Relaxed surfaces of GaBO3 (C2/c)

Miller indices refer to the conventional cell with roughly a = 5.0 Å, b = 8.5 Å, c = 9.8 Å, beta = 91.0°. A slab's termination, or an adsorbate's site, needn't be the most stable one. Unless it was free, the lattice is the bulk crystal's, which may come from another functional.

A (001) slab (8 B, 8 Ga and 24 O atoms), relaxed in r2SCAN:
40
Lattice="5.0284 0 0 -2.5137 4.355 0 0 0 32.361" pbc="T T F"
O 3.277 2.168 7.113
O 0.402 1.216 7.26
B -0.433 2.264 7.415
Ga 2.102 0.936 7.682
O 0.046 3.492 7.969
O 2.436 1.079 9.602
B 2.989 2.298 10.015
O 2.261 3.411 9.994
Ga 0.474 3.673 9.954
O -0.712 2.281 10.439
O 0.33 4.005 11.994
O 0.869 0.901 12.416
B 2.194 0.8 12.453
Ga -0.285 2.282 12.472
O 2.996 1.823 12.964
O -0.268 2.796 14.432
Ga 3.017 2.337 14.932
B 0.535 3.814 14.948
O 1.858 3.715 14.983
O 2.4 0.607 15.419
O 3.422 2.376 16.942
Ga 2.232 0.977 17.429
O 0.459 1.292 17.378
B -0.288 2.389 17.413
O 0.192 3.593 17.929
O 2.667 1.252 19.397
B 3.151 2.459 19.908
O 2.401 3.556 19.945
Ga 0.629 3.865 19.889
O -0.556 2.47 20.367
O 0.417 4.235 21.922
B 2.251 1.021 22.346
O 0.924 1.095 22.367
Ga -0.196 2.512 22.407
O 3.031 2.11 22.759
O -0.253 2.973 24.392
Ga 2.988 2.47 24.679
B 0.571 4.002 24.946
O 1.896 3.803 25.101
O 2.509 0.837 25.248

A (201) slab (20 B, 20 Ga and 60 O atoms), relaxed in r2SCAN:
100
Lattice="8.7091 0 0 4.3545 10.2007 0 0 0 26.0922" pbc="T T F"
O 2.741 5.408 6.734
O 4.636 7.857 6.752
Ga 3.162 7.006 7.244
O 8.578 4.81 7.309
O 1.872 2.511 7.549
Ga 10.304 4.26 7.484
B 5.688 8.254 7.472
O 6.045 9.61 7.649
O 7.535 2.702 7.704
B 7.647 4.06 7.896
O 6.625 7.447 8.098
Ga 1.153 1.106 8.319
O 9.047 9.232 8.257
O 11.074 7.973 8.495
B 7.279 1.787 8.703
O 6.808 4.633 8.853
B 10.131 8.828 8.944
Ga 7.408 9.214 8.945
O 8.193 0.843 8.988
O 6.118 1.915 9.455
O 4.008 3.922 9.514
O 10.505 4.777 9.535
Ga 7.088 6.398 9.583
O 2.468 0.69 9.717
O 8.879 6.525 9.875
Ga 5.711 3.752 10.11
B 10.066 6.015 10.112
B 2.919 4.198 10.202
O 10.322 9.33 10.251
O 6.895 8.219 10.5
O 4.523 8.421 10.718
O 5.953 5.605 10.916
O 11.023 6.602 10.944
Ga 5.765 0.926 11.038
B 2.788 1.044 11.02
B 5.746 8.544 11.222
Ga 11.541 8.511 11.378
O 4.022 0.967 11.518
O 2.792 4.027 11.569
O 6.114 2.906 11.765
O 1.715 1.419 11.852
O 8.442 3.376 11.946
O 7.033 0.189 12.222
B 5.871 5.861 12.274
B 7.231 3.274 12.515
Ga 2.984 5.829 12.55
O 5.985 8.926 12.547
Ga 1.422 3.251 12.607
O 7.054 6.203 12.947
O 4.733 5.764 12.972
O 11.409 7.74 13.145
O 9.087 8.179 13.12
Ga 1.422 0.491 13.486
O 10.339 5.017 13.545
Ga 7.338 8.114 13.543
B 7.231 0.468 13.577
B 10.225 8.082 13.818
O 7.033 3.553 13.871
O 8.442 0.367 14.146
O 1.715 2.323 14.24
O 6.114 0.836 14.327
O 7.146 9.917 14.524
O 4.022 2.776 14.574
Ga 7.187 5.432 14.714
B 10.101 5.399 14.87
B 2.788 2.699 15.072
Ga 5.765 2.816 15.054
O 6.669 7.341 15.148
O 10.308 8.338 15.176
O 8.878 5.522 15.374
O 2.54 5.724 15.593
O 5.967 4.613 15.842
B 7.273 9.745 15.891
B 5.712 7.928 15.98
Ga 10.066 10.191 15.982
O 4.524 7.419 16.217
O 2.468 3.053 16.375
Ga 11.442 7.545 16.509
O 6.118 1.828 16.637
O 6.151 9.166 16.557
O 8.363 10.021 16.578
O 8.193 2.899 17.105
Ga 3.054 4.729 17.147
B 5.776 5.115 17.148
O 11.162 9.31 17.24
B 7.279 1.956 17.389
O 6.719 5.971 17.597
Ga 1.153 2.637 17.773
O 4.693 4.711 17.836
O 10.979 6.496 17.994
B 12.002 9.884 18.197
O 7.535 1.04 18.388
O 10.4 4.333 18.443
O 1.872 1.231 18.543
B 10.042 5.689 18.62
Ga 5.95 9.683 18.608
Ga 7.517 6.937 18.848
O 4.224 9.133 18.784
O 8.99 6.086 19.341
O 7.096 8.535 19.358

A (023) slab (16 B, 16 Ga and 48 O atoms), relaxed in r2SCAN with the first 34 atoms held:
80
Lattice="5.0288 0 0 -2.2036 16.4273 0 0 0 25.1389" pbc="T T F"
Ga 3.525 9.563 10.458
B 1.932 13.374 10.684
O -0.223 8.242 10.806
O -1.825 13.858 10.99
O 3.977 0.567 11.12
B 4.291 4.555 11.145
O 1.719 9.604 11.058
O 3.621 3.361 11.44
B 1.049 8.409 11.354
O 1.363 12.397 11.379
O -0.068 15.534 11.509
O 0.534 4.723 11.693
B 1.204 16.018 11.815
Ga 1.815 3.401 12.04
O 1.618 7.48 12.112
O -1.253 10.512 12.25
Ga 1.97 11.08 12.448
Ga -1.349 14.849 12.691
O 1.875 15.417 12.889
O 1.207 2.021 13.027
Ga 1.01 6.101 13.099
B -0.583 9.911 13.324
O 2.291 4.779 13.446
O 0.689 10.395 13.63
O -0.795 6.141 13.699
B 1.776 1.092 13.785
O -0.741 13.532 13.76
B 3.563 4.946 13.994
O -1.152 8.934 14.019
O 2.447 12.071 14.149
O -1.097 16.325 14.081
O 3.048 1.26 14.333
B -1.31 12.555 14.455
Ga 2.126 16.365 14.681
O 1.586 0.117 6.367
O -0.655 11.399 7.112
O 1.435 15.67 7.311
B 0.122 15.882 7.287
Ga 0.116 0.113 7.436
O 1.059 8.89 7.9
Ga 0.76 10.649 7.984
B -1.502 11.279 8.159
O 2.232 11.6 8.264
O -0.768 15.394 8.346
B 1.679 7.883 8.544
O 0.306 1.574 8.562
O 1.01 6.717 8.805
O 2.715 1.964 8.882
O 3.002 8.059 9.041
B 1.444 2.052 9.253
O -0.792 10.784 9.316
Ga -0.647 6.881 9.501
O 1.256 13.994 9.686
Ga -0.432 14.52 9.9
Ga 4.129 2.011 10.069
O 3.713 5.423 10.313
O 0.976 2.601 10.423
O 1.849 6.9 14.716
O 4.141 4.079 14.826
Ga 3.725 7.491 15.07
Ga 1.054 11.409 15.239
O -0.635 11.935 15.453
Ga 3.473 2.621 15.638
O 1.414 15.145 15.823
B 1.381 7.45 15.886
O -0.177 1.442 16.098
O 1.815 2.785 16.334
O 0.11 7.538 16.257
B 1.147 1.619 16.595
O 2.519 7.928 16.577
O 1.389 10.535 16.793
O -1.611 14.329 16.875
B 2.123 14.649 16.98
O 1.766 0.611 17.238
Ga -0.138 15.28 17.155
Ga 2.709 9.389 17.703
O -0.813 10.259 17.828
B 0.5 10.047 17.852
O 1.277 14.53 18.027
O 1.239 9.385 18.772

A (11-2) slab (16 B, 16 Ga and 48 O atoms), relaxed in r2SCAN with the first 36 atoms held:
80
Lattice="5.0284 0 0 0.1564 13.4098 0 0 0 26.3259" pbc="T T F"
O 0.212 1.305 10.74
Ga 0.405 5.313 10.737
B 3.055 12.035 10.737
B 4.597 2.435 11.263
Ga 2.142 9.186 11.296
O 3.275 2.476 11.369
O 2.138 5.243 11.444
O 2.302 12.795 11.521
O 0.378 3.505 11.648
O 0.37 9.362 11.57
O 4.269 6.272 11.723
B 2.946 6.313 11.828
Ga 0.53 12.972 11.795
Ga 2.111 3.435 12.355
O 2.304 7.443 12.351
B 4.645 10.123 12.355
O 3.333 9.749 12.67
O 5.109 11.327 12.887
O 4.95 0.337 13.439
O 1.698 1.915 13.656
B 0.385 1.541 13.971
O 2.726 4.221 13.975
Ga 2.92 8.229 13.971
B 2.084 5.351 14.498
Ga 4.657 12.102 14.531
O 0.761 5.392 14.603
O 4.653 8.159 14.678
O 4.66 2.302 14.756
O 2.885 12.279 14.804
O 2.892 6.421 14.882
Ga 2.888 2.478 15.03
O 1.755 9.188 14.957
B 0.433 9.229 15.063
Ga 4.625 6.351 15.589
O 4.819 10.359 15.585
B 2.132 13.039 15.589
O 4.628 3.584 7.167
O 5.113 8.641 7.427
O 1.97 10.029 7.358
B 0.635 9.89 7.616
O 0.822 0.677 8.058
O 4.904 10.931 8.058
Ga 3.137 3.482 8.212
B 0.296 4.065 8.223
O 2.834 6.584 8.185
B 2.126 0.603 8.275
Ga 3.122 10.99 8.284
O 3.079 12.883 8.263
O 1.598 4.256 8.427
O 3 1.665 8.622
Ga 4.291 7.605 8.568
B 2.038 7.188 9.088
Ga 4.444 0.457 9.151
O 4.488 4.387 9.325
O 0.74 6.829 9.455
O 2.723 8.208 9.776
O 2.651 10.835 10.167
O 4.387 12.425 10.454
O 0.799 12.649 15.872
O 2.379 0.829 16.159
O 2.307 3.456 16.55
O 4.291 4.835 16.871
O 0.542 7.277 17.001
B 2.992 4.476 17.238
Ga 0.586 11.207 17.175
O 2.03 9.999 17.704
Ga 0.739 4.059 17.758
O 3.432 7.408 17.899
Ga 1.908 0.674 18.042
O 2.196 5.08 18.141
B 4.734 7.599 18.103
Ga 1.893 8.182 18.114
B 2.905 11.062 18.05
O 2.108 12.191 18.063
O 0.126 0.733 18.268
O 4.208 10.987 18.268
B 4.395 1.774 18.71
O 4.945 3.023 18.899
O 3.061 1.635 18.968
O 0.403 8.081 19.159

A (111) slab (12 B, 12 Ga and 36 O atoms), relaxed in r2SCAN with the first 24 atoms held:
60
Lattice="5.0284 0 0 -2.3592 10.7653 0 0 0 25.7389" pbc="T T F"
O 4.268 1.489 10.628
B 2.946 1.412 10.711
B -0.276 9.354 10.999
O -1.599 9.277 11.082
B 0.539 6.526 11.366
O 1.852 6.972 11.566
O 2.593 4.281 11.659
O 2.303 1.43 11.956
O 0.532 9.471 12.13
O -0.214 6.148 12.392
Ga 2.265 8.803 12.373
Ga 3.043 5.978 12.669
Ga 2.141 3.135 13.07
O 0.369 2.965 13.347
Ga 2.919 0.309 13.366
O 2.292 10.407 13.609
O 2.881 7.683 13.783
O 2.59 4.831 14.08
O 3.332 2.14 14.172
B -0.384 2.587 14.373
B -1.927 10.524 14.74
O -0.605 10.601 14.657
B 2.238 7.701 15.028
O 0.916 7.624 15.111
O 3.29 0.366 7.089
B 4.498 0.72 7.532
O -0.641 8.671 7.531
O 0.203 5.769 7.569
B 3.061 8.957 7.714
O -0.069 1.958 7.793
O 2.08 8.115 7.801
O -1.994 10.405 7.907
Ga 0.504 7.405 8.249
Ga -0.095 10.419 8.366
Ga -0.333 4.99 9.045
O 3.045 4.344 9.304
Ga 0.48 2.079 9.498
O 2.124 1.266 9.589
O 0.401 9.393 9.799
O 0.865 3.832 10.036
O 0.067 6.578 10.057
B 2.216 4.183 10.319
B 2.967 4.93 15.42
O 0.088 2.535 15.682
O -0.71 5.28 15.703
O 2.423 10.485 15.94
O 3.06 7.847 16.15
Ga -0.325 7.033 16.241
O 2.138 4.768 16.434
Ga 0.488 4.123 16.694
Ga 2.919 9.458 17.373
Ga -0.349 1.707 17.49
O -0.21 9.473 17.832
O 3.104 0.998 17.938
O 0.225 7.155 17.946
B 2.123 0.156 18.025
O 0.797 0.442 18.208
O -0.047 3.344 18.17
B 0.686 8.393 18.207
O 1.894 8.747 18.65

A (11-1) slab (12 B, 12 Ga and 36 O atoms), relaxed in r2SCAN:
60
Lattice="5.0284 0 0 -2.3583 10.981 0 0 0 25.1872" pbc="T T F"
O -0.379 4.28 7.205
O 3.037 7.008 7.284
O 0.326 1.959 7.432
B 0.534 3.311 7.517
Ga 3.171 5.218 7.642
B 2.399 8.135 7.748
O 1.853 3.758 7.938
O 1.072 8.232 7.916
O -1.81 9.281 8.102
Ga 0.484 0.391 8.355
O -0.114 10.972 8.752
Ga -0.178 8.915 9.003
B 3.015 0.839 9.539
O 2.875 5.401 9.497
O 4.325 0.649 9.672
Ga 2.054 3.714 9.893
O -0.624 7.133 9.904
B 3.145 6.583 10.17
O 2.336 1.813 10.275
O 0.287 3.721 10.283
O 0.38 9.212 10.841
O 2.308 7.145 11.028
B -0.479 4.283 11.216
Ga 0.549 7.256 11.386
O 3.258 3.817 11.468
B -0.254 10.145 11.664
O -1.573 10.185 11.774
O -0.011 5.348 11.983
Ga 2.893 2.038 12.166
O 2.909 0.072 12.353
O 4.634 1.761 12.834
Ga 2.292 10.777 13.021
O 0.168 7.467 13.204
O 1.73 2.629 13.413
B 0.411 2.67 13.523
O 1.927 8.998 13.719
Ga -0.393 5.559 13.802
B 0.635 8.532 13.971
O 2.877 5.67 14.159
O -0.224 3.603 14.346
O 0.178 0.021 14.912
O -0.131 9.094 14.904
B 2.039 6.232 15.017
O 0.781 5.682 15.283
Ga -1.897 9.1 15.294
O 3.218 1.185 15.515
B 4.528 0.995 15.649
O 2.31 7.414 15.69
Ga 0.334 3.9 16.184
O 0.27 1.843 16.435
Ga 2.031 1.443 16.833
O 1.967 3.534 17.085
O -1.697 9.056 17.249
O -0.916 4.583 17.271
B 2.786 4.68 17.44
Ga 2.013 7.597 17.545
B -0.377 9.504 17.67
O -0.17 10.856 17.755
O 2.148 5.807 17.903
O 0.535 8.535 17.982
